Relaxed structures: Pm-3m MgAg(100) on Pnma BaSi2O5(100)

10 cells of MgAg(100) on 3 of BaSi2O5(100), with [011] along [01-1]; the film is strained by +1.9% and −4.4% in the plane and +2.4% along its normal. The learned potential PET-MAD placed the film on the substrate, for up to three pairs of terminations. DFT then relaxed up to 6 Å on each side of the interface, with the rest of the substrate held and the rest of the film rigid, and the same atoms of each slab alone.

The interface (40 Ag, 18 Ba, 40 Mg, 90 O and 36 Si atoms), relaxed in r2SCAN+rVV10:
224
Lattice="4.5807 7.658 0 -9.1613 7.658 0 0 0 46.08" pbc="T T F"
Ba -1.319 1.917 6.708
Ba -5.899 9.575 6.708
Ba -1.319 9.575 6.708
O -3.396 3.424 7.056
O 1.185 3.424 7.056
O -7.978 8.065 7.053
O -3.397 8.065 7.053
O 1.184 8.065 7.053
O -3.396 11.082 7.056
O -4.376 5.745 8.028
O 0.204 5.745 8.028
O -4.376 13.403 8.028
Si -3.928 4.213 8.311
Si 0.653 4.213 8.311
Si -8.508 7.277 8.31
Si -3.927 7.277 8.31
Si 0.653 7.277 8.31
Si -3.928 11.871 8.311
O -0.703 3.428 8.837
O -5.281 8.063 8.838
O -0.7 8.063 8.838
O 3.881 8.063 8.838
O -5.284 11.086 8.837
O -0.703 11.086 8.837
O -2.992 4.273 9.662
O 1.588 4.273 9.662
O -7.569 7.214 9.658
O -2.988 7.214 9.658
O 1.592 7.214 9.658
O -2.992 11.931 9.662
Si -1.661 3.472 10.161
Si -6.241 8.017 10.161
Si -1.66 8.017 10.161
Si 2.921 8.017 10.161
Si -6.242 11.13 10.161
Si -1.661 11.13 10.161
O -2.102 1.915 10.441
O -6.683 9.573 10.441
O -2.103 9.573 10.441
O -1.083 4.107 11.482
O -5.664 7.38 11.482
O -1.083 7.38 11.482
O 3.498 7.38 11.482
O -5.664 11.765 11.482
O -1.083 11.765 11.482
Ba -3.584 5.744 12.052
Ba 0.996 5.744 12.052
Ba -3.584 13.402 12.052
Ba -0.996 1.914 13.227
Ba -5.577 9.572 13.227
Ba -0.996 9.573 13.227
O -3.498 3.551 13.798
O 1.083 3.551 13.798
O -8.078 7.936 13.798
O -3.498 7.936 13.798
O 1.083 7.936 13.798
O -3.498 11.209 13.798
O -2.433 5.744 14.819
O 2.148 5.744 14.819
O -2.433 13.402 14.819
Si -2.912 4.201 15.113
Si 1.668 4.201 15.113
Si -7.493 7.286 15.113
Si -2.912 7.286 15.113
Si 1.669 7.286 15.113
Si -2.912 11.859 15.113
O -1.591 3.376 15.609
O -6.171 8.111 15.609
O -1.591 8.111 15.609
O 2.99 8.111 15.609
O -6.171 11.034 15.609
O -1.591 11.034 15.609
O -3.881 4.282 16.429
O 0.7 4.282 16.429
O -8.462 7.205 16.429
O -3.881 7.205 16.429
O 0.7 7.205 16.429
O -3.881 11.94 16.429
Si -0.622 3.457 16.926
Si -5.202 8.03 16.926
Si -0.622 8.03 16.926
Si 3.959 8.03 16.926
Si -5.202 11.115 16.926
Si -0.622 11.115 16.926
O -0.142 1.915 17.22
O -4.723 9.572 17.22
O -0.142 9.572 17.22
O -1.207 4.107 18.241
O -5.788 7.38 18.241
O -1.207 7.38 18.241
O 3.373 7.38 18.241
O -5.788 11.765 18.241
O -1.207 11.765 18.241
Ba -3.287 5.744 18.811
Ba 1.294 5.744 18.811
Ba -3.287 13.402 18.811
Ba -1.294 1.915 19.987
Ba -5.875 9.572 19.987
Ba -1.294 9.572 19.987
O 1.013 3.481 20.522
O 1.402 7.836 20.537
O -3.398 11.282 20.544
O -3.471 3.488 20.551
O -7.865 7.857 20.622
O -3.487 8.136 20.74
O -4.278 5.788 21.529
O 0.239 5.755 21.643
O -4.474 13.407 21.726
Si -4.028 4.197 21.848
Si 0.52 4.151 21.865
Si 0.854 7.254 21.894
Si -4.013 11.834 21.889
Si -8.434 7.258 21.968
Si -3.771 7.274 22.031
O -5.337 10.94 22.283
O -0.846 11.167 22.318
O -0.874 3.511 22.417
O -0.334 8.229 22.444
O -0.467 0.547 22.564
O 1.495 4.01 23.147
O -2.5 7.028 23.054
O -4.899 7.829 23.065
O -3.171 4.212 23.231
O -7.385 7.086 23.209
O 1.881 7.079 23.16
O -3.109 11.8 23.252
Si -6.264 10.985 23.643
Si -1.373 8.049 23.696
Si -1.73 11.044 23.695
Si -1.826 3.451 23.75
Si 3.018 8.098 23.778
O -2.245 1.898 23.901
O -2.111 9.479 23.855
Si -6.22 7.912 24.013
O -6.643 9.466 24.055
O -5.752 11.902 24.804
O -1.166 11.705 25.027
O -1.389 4.171 25.104
O -0.788 7.472 25.055
Ba -3.701 5.911 25.234
O 3.493 7.551 25.189
Ba 1.095 5.553 25.315
O -6.039 7.188 25.421
Ba -3.768 13.29 25.409
Mg -1.065 11.174 27.04
Mg -0.538 8.015 27.064
Mg 3.317 8.314 27.121
Mg -1.807 3.902 27.191
Mg -6.104 6.851 27.572
Mg -7.321 9.596 27.806
Mg -4.248 10.277 27.863
Mg -3.296 7.51 28.22
Mg -5.464 13.201 28.331
Mg 0.912 4.579 28.401
Ag 1.085 9.883 28.641
Ag -4.169 5.052 28.799
Ag 1.5 7.11 28.777
Ag -2.814 12.341 28.922
Ag -0.517 2.491 29.087
Ag -1.246 6.022 29.076
Ag -8.377 7.46 29.134
Ag -1.8 9.467 29.069
Ag -5.428 8.445 29.627
Ag -6.149 11.186 29.808
Mg -2.268 4.012 30.866
Mg -0.103 7.99 30.931
Mg 3.04 8.519 30.929
Mg -6.408 6.323 31.013
Mg -3.854 10.237 31.003
Mg -0.794 11.073 30.978
Mg -3.202 7.09 31.078
Mg -7.61 9.387 31.077
Mg 0.876 4.939 31.161
Mg -4.944 13.285 31.161
Ag -0.236 2.931 32.759
Ag -4.359 5.229 32.759
Ag -1.152 5.995 32.759
Ag 2.054 6.76 32.759
Ag -8.481 7.526 32.759
Ag -5.275 8.292 32.759
Ag -2.068 9.058 32.759
Ag 1.138 9.824 32.759
Ag -6.191 11.355 32.759
Ag -2.984 12.121 32.759
Mg -2.297 4.08 34.442
Mg 0.909 4.846 34.442
Mg -6.42 6.377 34.442
Mg -3.213 7.143 34.442
Mg -0.007 7.909 34.442
Mg 3.199 8.675 34.442
Mg -7.336 9.441 34.442
Mg -4.13 10.207 34.442
Mg -0.923 10.972 34.442
Mg -5.046 13.27 34.442
Ag -0.237 2.931 36.099
Ag -4.36 5.228 36.099
Ag -1.153 5.994 36.099
Ag 2.053 6.76 36.099
Ag -8.482 7.526 36.099
Ag -5.276 8.291 36.099
Ag -2.069 9.057 36.099
Ag 1.137 9.823 36.099
Ag -6.192 11.354 36.099
Ag -2.985 12.12 36.099
Mg -2.299 4.079 37.799
Mg 0.908 4.845 37.799
Mg -6.421 6.377 37.799
Mg -3.215 7.143 37.799
Mg -0.008 7.908 37.799
Mg 3.198 8.674 37.799
Mg -7.337 9.44 37.799
Mg -4.131 10.206 37.799
Mg -0.924 10.972 37.799
Mg -5.047 13.269 37.799
Ag -0.239 2.932 39.402
Ag -4.362 5.229 39.402
Ag -1.155 5.995 39.402
Ag 2.051 6.761 39.402
Ag -8.485 7.527 39.402
Ag -5.278 8.293 39.402
Ag -2.072 9.059 39.402
Ag 1.135 9.824 39.402
Ag -6.194 11.356 39.402
Ag -2.988 12.122 39.402

The strained slab of Pm-3m MgAg(100) alone (40 Ag and 40 Mg atoms), relaxed in r2SCAN+rVV10:
80
Lattice="4.5807 7.658 0 -9.1613 7.658 0 0 0 25.6" pbc="T T F"
Mg -2.314 4.082 6.983
Mg 0.897 4.844 6.984
Mg -6.434 6.379 6.983
Mg -3.228 7.144 6.984
Mg -0.019 7.907 6.981
Mg 3.187 8.676 6.982
Mg -7.352 9.442 6.985
Mg -4.14 10.205 6.984
Mg -0.937 10.973 6.983
Mg -5.059 13.27 6.982
Ag -0.255 2.934 8.553
Ag -4.375 5.231 8.553
Ag -1.164 5.994 8.551
Ag 2.042 6.76 8.551
Ag -8.495 7.526 8.552
Ag -5.291 8.293 8.553
Ag -2.077 9.056 8.551
Ag 1.125 9.822 8.551
Ag -6.2 11.354 8.552
Ag -2.999 12.122 8.552
Mg -2.313 4.081 10.259
Mg 0.896 4.846 10.259
Mg -6.434 6.378 10.26
Mg -3.227 7.143 10.259
Mg -0.02 7.908 10.26
Mg 3.185 8.675 10.259
Mg -7.351 9.441 10.259
Mg -4.141 10.206 10.259
Mg -0.937 10.972 10.259
Mg -5.059 13.27 10.26
Ag -0.25 2.931 11.951
Ag -4.372 5.229 11.951
Ag -1.166 5.994 11.951
Ag 2.041 6.76 11.951
Ag -8.495 7.526 11.951
Ag -5.289 8.292 11.951
Ag -2.082 9.058 11.951
Ag 1.124 9.823 11.951
Ag -6.205 11.355 11.951
Ag -2.998 12.121 11.951
Mg -2.311 4.08 13.634
Mg 0.895 4.846 13.634
Mg -6.434 6.377 13.634
Mg -3.227 7.143 13.634
Mg -0.021 7.909 13.634
Mg 3.186 8.675 13.634
Mg -7.35 9.441 13.634
Mg -4.143 10.206 13.634
Mg -0.937 10.972 13.634
Mg -5.059 13.27 13.634
Ag -0.251 2.931 15.291
Ag -4.373 5.228 15.291
Ag -1.167 5.994 15.291
Ag 2.039 6.76 15.291
Ag -8.496 7.525 15.291
Ag -5.289 8.291 15.291
Ag -2.083 9.057 15.291
Ag 1.123 9.823 15.291
Ag -6.206 11.354 15.291
Ag -2.999 12.12 15.291
Mg -2.312 4.079 16.99
Mg 0.894 4.845 16.99
Mg -6.435 6.377 16.99
Mg -3.229 7.142 16.99
Mg -0.022 7.908 16.99
Mg 3.184 8.674 16.99
Mg -7.351 9.44 16.99
Mg -4.145 10.206 16.99
Mg -0.938 10.971 16.99
Mg -5.061 13.269 16.99
Ag -0.253 2.932 18.593
Ag -4.376 5.229 18.593
Ag -1.169 5.995 18.593
Ag 2.037 6.761 18.593
Ag -8.498 7.527 18.593
Ag -5.292 8.293 18.593
Ag -2.085 9.058 18.593
Ag 1.121 9.824 18.593
Ag -6.208 11.356 18.593
Ag -3.002 12.121 18.593

The interface (40 Ag, 18 Ba, 40 Mg, 90 O and 36 Si atoms), relaxed in r2SCAN+rVV10:
224
Lattice="4.5807 7.658 0 -9.1613 7.658 0 0 0 46.08" pbc="T T F"
Ba -1.319 1.917 6.672
Ba -5.899 9.575 6.672
Ba -1.319 9.575 6.672
O -3.396 3.424 7.02
O 1.185 3.424 7.02
O -7.978 8.065 7.018
O -3.397 8.065 7.018
O 1.184 8.065 7.018
O -3.396 11.082 7.02
O -4.376 5.745 7.992
O 0.204 5.745 7.992
O -4.376 13.403 7.992
Si -3.928 4.213 8.275
Si 0.653 4.213 8.275
Si -8.508 7.277 8.274
Si -3.927 7.277 8.274
Si 0.653 7.277 8.274
Si -3.928 11.871 8.275
O -0.703 3.428 8.801
O -5.281 8.063 8.803
O -0.7 8.063 8.803
O 3.881 8.063 8.803
O -5.284 11.086 8.801
O -0.703 11.086 8.801
O -2.992 4.273 9.626
O 1.588 4.273 9.626
O -7.569 7.214 9.622
O -2.988 7.214 9.622
O 1.592 7.214 9.622
O -2.992 11.931 9.626
Si -1.661 3.472 10.126
Si -6.241 8.017 10.126
Si -1.66 8.017 10.126
Si 2.921 8.017 10.126
Si -6.242 11.13 10.126
Si -1.661 11.13 10.126
O -2.102 1.915 10.406
O -6.683 9.573 10.406
O -2.103 9.573 10.406
O -1.083 4.107 11.446
O -5.664 7.38 11.446
O -1.083 7.38 11.446
O 3.498 7.38 11.446
O -5.664 11.765 11.446
O -1.083 11.765 11.446
Ba -3.584 5.744 12.016
Ba 0.996 5.744 12.016
Ba -3.584 13.402 12.016
Ba -0.996 1.914 13.192
Ba -5.577 9.572 13.192
Ba -0.996 9.573 13.192
O -3.498 3.551 13.762
O 1.083 3.551 13.762
O -8.078 7.936 13.762
O -3.498 7.936 13.762
O 1.083 7.936 13.762
O -3.498 11.209 13.762
O -2.433 5.744 14.783
O 2.148 5.744 14.783
O -2.433 13.402 14.783
Si -2.912 4.201 15.077
Si 1.668 4.201 15.077
Si -7.493 7.286 15.077
Si -2.912 7.286 15.077
Si 1.669 7.286 15.077
Si -2.912 11.859 15.077
O -1.591 3.376 15.574
O -6.171 8.111 15.574
O -1.591 8.111 15.574
O 2.99 8.111 15.574
O -6.171 11.034 15.574
O -1.591 11.034 15.574
O -3.881 4.282 16.393
O 0.7 4.282 16.393
O -8.462 7.205 16.393
O -3.881 7.205 16.393
O 0.7 7.205 16.393
O -3.881 11.94 16.393
Si -0.622 3.457 16.89
Si -5.202 8.03 16.89
Si -0.622 8.03 16.89
Si 3.959 8.03 16.89
Si -5.202 11.115 16.89
Si -0.622 11.115 16.89
O -0.142 1.915 17.184
O -4.723 9.572 17.184
O -0.142 9.572 17.184
O -1.207 4.107 18.205
O -5.788 7.38 18.205
O -1.207 7.38 18.205
O 3.373 7.38 18.205
O -5.788 11.765 18.205
O -1.207 11.765 18.205
Ba -3.287 5.744 18.776
Ba 1.294 5.744 18.776
Ba -3.287 13.402 18.776
Ba -1.294 1.915 19.951
Ba -5.875 9.572 19.951
Ba -1.294 9.572 19.951
O -3.411 3.551 20.521
O 1.22 3.572 20.519
O -7.974 7.933 20.494
O -3.338 7.901 20.548
O 1.139 7.986 20.525
O -3.444 11.168 20.496
O 0.154 5.765 21.544
O -4.443 13.387 21.52
O -4.436 5.739 21.602
Si -3.987 4.181 21.847
Si 0.626 4.22 21.828
Si -8.545 7.274 21.808
Si 0.59 7.321 21.847
Si -4 11.83 21.815
Si -3.935 7.281 21.868
O -0.71 3.391 22.286
O -5.258 8.126 22.332
O 3.888 8.101 22.325
O -5.326 11.04 22.348
O -0.727 8.102 22.406
O -0.724 11.021 22.353
O -7.547 7.174 23.102
O 1.576 7.265 23.145
O -3.023 11.892 23.116
O -3.01 4.218 23.161
O 1.566 4.283 23.168
O -2.991 7.21 23.208
Si -1.646 3.437 23.62
Si -6.258 8.047 23.622
Si 2.937 8.029 23.661
Si -1.678 8.059 23.742
Si -6.294 11.068 23.67
Si -1.694 11.097 23.677
O -6.818 9.545 23.868
O -2.058 1.913 23.977
O -2.182 9.58 23.972
O -1.057 4.248 24.853
O 3.455 7.206 24.896
O -5.669 7.334 24.911
O -1.174 11.886 24.942
O -5.732 11.734 24.992
O -1.129 7.355 25.056
Ba -3.673 13.349 25.275
Ba -3.66 5.713 25.363
Ba 1.031 5.805 25.395
Ag -1.181 3.181 26.809
Ag -5.717 8.108 27.057
Ag -5.697 10.855 27.34
Ag -0.984 8.23 27.415
Ag -1.852 11.139 27.727
Ag 0.896 1.69 27.825
Ag 2.011 8.722 27.93
Ag -3.494 3.899 28.145
Ag 3.125 5.918 28.106
Ag -7.686 6.55 28.272
Mg -3.337 9.044 29.01
Mg -2.233 6.145 29.328
Mg 1.787 3.847 29.432
Mg -5.404 5.475 29.388
Mg 0.803 6.825 29.412
Mg -4.122 12.009 29.385
Mg -1.239 3.078 29.494
Mg -0.205 9.758 29.543
Mg -6.322 8.541 29.61
Mg 4.078 7.791 29.682
Ag -3.448 4.197 31.128
Ag -4.261 7.3 31.148
Ag -2.114 11.064 31.148
Ag 0.738 1.956 31.242
Ag -0.235 4.993 31.184
Ag 2.982 5.71 31.203
Ag -7.56 6.447 31.177
Ag 1.978 8.835 31.175
Ag -1.215 7.972 31.259
Ag -5.226 10.347 31.275
Mg -1.379 3.054 32.837
Mg 1.827 3.82 32.837
Mg -5.502 5.351 32.837
Mg -2.295 6.117 32.837
Mg 0.911 6.883 32.837
Mg 4.118 7.649 32.837
Mg -6.418 8.414 32.837
Mg -3.211 9.18 32.837
Mg -0.005 9.946 32.837
Mg -4.127 12.243 32.837
Ag 0.682 1.905 34.52
Ag -3.44 4.202 34.52
Ag -0.234 4.968 34.52
Ag 2.972 5.734 34.52
Ag -7.563 6.5 34.52
Ag -4.356 7.266 34.52
Ag -1.15 8.031 34.52
Ag 2.056 8.797 34.52
Ag -5.273 10.329 34.52
Ag -2.066 11.095 34.52
Mg -1.379 3.052 36.163
Mg 1.827 3.818 36.163
Mg -5.502 5.35 36.163
Mg -2.295 6.115 36.163
Mg 0.911 6.881 36.163
Mg 4.118 7.647 36.163
Mg -6.418 8.413 36.163
Mg -3.211 9.179 36.163
Mg -0.005 9.944 36.163
Mg -4.127 12.242 36.163
Ag 0.683 1.906 37.861
Ag -3.44 4.203 37.861
Ag -0.233 4.969 37.861
Ag 2.973 5.735 37.861
Ag -7.562 6.501 37.861
Ag -4.356 7.266 37.861
Ag -1.15 8.032 37.861
Ag 2.057 8.798 37.861
Ag -5.272 10.33 37.861
Ag -2.066 11.095 37.861
Mg -1.38 3.054 39.451
Mg 1.826 3.819 39.451
Mg -5.503 5.351 39.451
Mg -2.296 6.117 39.451
Mg 0.91 6.883 39.451
Mg 4.117 7.648 39.451
Mg -6.419 8.414 39.451
Mg -3.212 9.18 39.451
Mg -0.006 9.946 39.451
Mg -4.128 12.243 39.451

The strained slab of Pm-3m MgAg(100) alone (40 Ag and 40 Mg atoms), relaxed in r2SCAN+rVV10:
80
Lattice="4.5807 7.658 0 -9.1613 7.658 0 0 0 25.6" pbc="T T F"
Ag 0.667 1.874 7.027
Ag -3.455 4.171 7.027
Ag -0.249 4.937 7.027
Ag 2.957 5.703 7.027
Ag -7.578 6.468 7.027
Ag -4.372 7.234 7.027
Ag -1.165 8 7.027
Ag 2.041 8.766 7.027
Ag -5.288 10.297 7.027
Ag -2.081 11.063 7.027
Mg -1.394 3.022 8.616
Mg 1.813 3.788 8.616
Mg -5.516 5.32 8.616
Mg -2.31 6.085 8.616
Mg 0.897 6.851 8.616
Mg 4.103 7.617 8.616
Mg -6.433 8.383 8.616
Mg -3.226 9.149 8.616
Mg -0.02 9.914 8.616
Mg -4.142 12.212 8.616
Ag 0.667 1.873 10.339
Ag -3.455 4.171 10.339
Ag -0.249 4.937 10.339
Ag 2.958 5.703 10.339
Ag -7.578 6.468 10.339
Ag -4.371 7.234 10.339
Ag -1.165 8 10.339
Ag 2.042 8.766 10.339
Ag -5.287 10.297 10.339
Ag -2.081 11.063 10.339
Mg -1.393 3.022 11.972
Mg 1.813 3.788 11.972
Mg -5.516 5.319 11.972
Mg -2.309 6.085 11.972
Mg 0.897 6.851 11.972
Mg 4.103 7.617 11.972
Mg -6.432 8.383 11.972
Mg -3.226 9.148 11.972
Mg -0.019 9.914 11.972
Mg -4.142 12.212 11.972
Ag 0.668 1.873 13.655
Ag -3.455 4.171 13.655
Ag -0.248 4.936 13.655
Ag 2.958 5.702 13.655
Ag -7.577 6.468 13.655
Ag -4.371 7.234 13.655
Ag -1.164 8 13.655
Ag 2.042 8.765 13.655
Ag -5.287 10.297 13.655
Ag -2.08 11.063 13.655
Mg -1.393 3.021 15.298
Mg 1.813 3.786 15.298
Mg -5.516 5.318 15.298
Mg -2.309 6.084 15.298
Mg 0.897 6.85 15.298
Mg 4.104 7.615 15.298
Mg -6.432 8.381 15.298
Mg -3.225 9.147 15.298
Mg -0.019 9.913 15.298
Mg -4.142 12.21 15.298
Ag 0.668 1.874 16.996
Ag -3.454 4.171 16.996
Ag -0.248 4.937 16.996
Ag 2.959 5.703 16.996
Ag -7.577 6.469 16.996
Ag -4.37 7.235 16.996
Ag -1.164 8 16.996
Ag 2.043 8.766 16.996
Ag -5.286 10.298 16.996
Ag -2.08 11.064 16.996
Mg -1.394 3.022 18.587
Mg 1.812 3.788 18.587
Mg -5.517 5.319 18.587
Mg -2.311 6.085 18.587
Mg 0.896 6.851 18.587
Mg 4.102 7.617 18.587
Mg -6.433 8.382 18.587
Mg -3.227 9.148 18.587
Mg -0.02 9.914 18.587
Mg -4.143 12.211 18.587
